Relaxed surfaces of Sn3Te4 (R-3m)

Miller indices refer to the conventional cell with roughly a = 4.4 Å, c = 41.1 Å. A slab's termination, or an adsorbate's site, needn't be the most stable one. Unless it was free, the lattice is the bulk crystal's, which may come from another functional.

A (0001) slab (3 Sn and 4 Te atoms), relaxed in RPBE:
7
Lattice="4.2659 0 0 -2.133 3.6944 0 0 0 25.5582" pbc="T T F"
Te 0 0 6.951
Sn 2.133 1.231 8.633
Te 0 2.463 10.888
Sn 0 0 12.779
Te 2.133 1.231 14.67
Sn 0 2.463 16.925
Te 0 0 18.607

A (0001) slab with H added as an adsorbate (1 H, 9 Sn and 12 Te atoms), relaxed in RPBE with the first 15 atoms held:
22
Lattice="0 7.3888 0 -6.3989 3.6944 0 0 0 25.5582" pbc="T T F"
Te 0 0 5.701
Te -2.133 3.694 5.701
Te -4.266 7.389 5.701
Sn -2.133 1.231 7.383
Sn -4.266 4.926 7.383
Sn 0 4.926 7.383
Te -4.266 2.463 9.638
Te 0 2.463 9.638
Te -2.133 6.157 9.638
Sn 0 0 11.529
Sn -2.133 3.694 11.529
Sn -4.266 7.389 11.529
Te -2.133 1.231 13.42
Te -4.266 4.926 13.42
Te 0 4.926 13.42
H 0 2.463 15.056
Sn -4.266 2.463 15.703
Sn -2.133 6.157 15.703
Sn 0 2.463 16.792
Te -2.299 3.79 17.689
Te 0 7.197 17.689
Te -4.1 7.485 17.689

A (0001) slab with H added as an adsorbate (1 H, 9 Sn and 12 Te atoms), relaxed in RPBE with the first 15 atoms held:
22
Lattice="0 7.3888 0 -6.3989 3.6944 0 0 0 25.5582" pbc="T T F"
Te 0 0 5.701
Te -2.133 3.694 5.701
Te -4.266 7.389 5.701
Sn -2.133 1.231 7.383
Sn -4.266 4.926 7.383
Sn 0 4.926 7.383
Te -4.266 2.463 9.638
Te 0 2.463 9.638
Te -2.133 6.157 9.638
Sn 0 0 11.529
Sn -2.133 3.694 11.529
Sn -4.266 7.389 11.529
Te -2.133 1.231 13.42
Te -4.266 4.926 13.42
Te 0 4.926 13.42
Sn 0 2.677 15.405
Sn -4.248 2.5 15.683
Sn -2.15 6.194 15.683
Te -2.092 3.69 17.321
Te -4.307 7.384 17.321
Te 0 7.351 17.607
H 0 5.832 18.343

A (0001) slab with H added as an adsorbate (1 H, 9 Sn and 12 Te atoms), relaxed in RPBE with the first 15 atoms held:
22
Lattice="0 7.3888 0 -6.3989 3.6944 0 0 0 25.5582" pbc="T T F"
Te 0 0 5.701
Te -2.133 3.694 5.701
Te -4.266 7.389 5.701
Sn -2.133 1.231 7.383
Sn -4.266 4.926 7.383
Sn 0 4.926 7.383
Te -4.266 2.463 9.638
Te 0 2.463 9.638
Te -2.133 6.157 9.638
Sn 0 0 11.529
Sn -2.133 3.694 11.529
Sn -4.266 7.389 11.529
Te -2.133 1.231 13.42
Te -4.266 4.926 13.42
Te 0 4.926 13.42
Sn -4.093 2.363 15.643
Sn 0 2.662 15.643
Sn -2.306 6.058 15.643
Te 0 0 17.258
Te -2.133 3.694 17.443
Te -4.266 7.389 17.443
H 0 0 18.951

A (0001) slab with OH added as an adsorbate (1 H, 1 O, 9 Sn and 12 Te atoms), relaxed in RPBE with the first 15 atoms held:
23
Lattice="0 7.3888 0 -6.3989 3.6944 0 0 0 25.5582" pbc="T T F"
Te 0 0 5.701
Te -2.133 3.694 5.701
Te -4.266 7.389 5.701
Sn -2.133 1.231 7.383
Sn -4.266 4.926 7.383
Sn 0 4.926 7.383
Te -4.266 2.463 9.638
Te 0 2.463 9.638
Te -2.133 6.157 9.638
Sn 0 0 11.529
Sn -2.133 3.694 11.529
Sn -4.266 7.389 11.529
Te -2.133 1.231 13.42
Te -4.266 4.926 13.42
Te 0 4.926 13.42
H -4.266 2.885 15.008
O -4.266 9.458 15.552
Sn -6.359 6.239 16.064
Sn -2.173 6.239 16.064
Sn -4.266 9.844 17.523
Te -0.226 0.189 18.086
Te -1.907 3.883 18.086
Te -4.266 7.133 18.221

A (0001) slab (9 Sn and 12 Te atoms), relaxed in RPBE with the first 15 atoms held:
21
Lattice="0 7.3888 0 -6.3989 3.6944 0 0 0 25.5582" pbc="T T F"
Te 0 0 5.701
Te -2.133 3.694 5.701
Te -4.266 7.389 5.701
Sn -2.133 1.231 7.383
Sn -4.266 4.926 7.383
Sn 0 4.926 7.383
Te -4.266 2.463 9.638
Te 0 2.463 9.638
Te -2.133 6.157 9.638
Sn 0 0 11.529
Sn -2.133 3.694 11.529
Sn -4.266 7.389 11.529
Te -2.133 1.231 13.42
Te -4.266 4.926 13.42
Te 0 4.926 13.42
Sn -4.266 2.473 15.622
Sn -0.003 2.468 15.632
Sn -2.13 6.163 15.632
Te -6.396 3.696 17.313
Te -2.135 3.696 17.313
Te -4.266 7.398 17.308
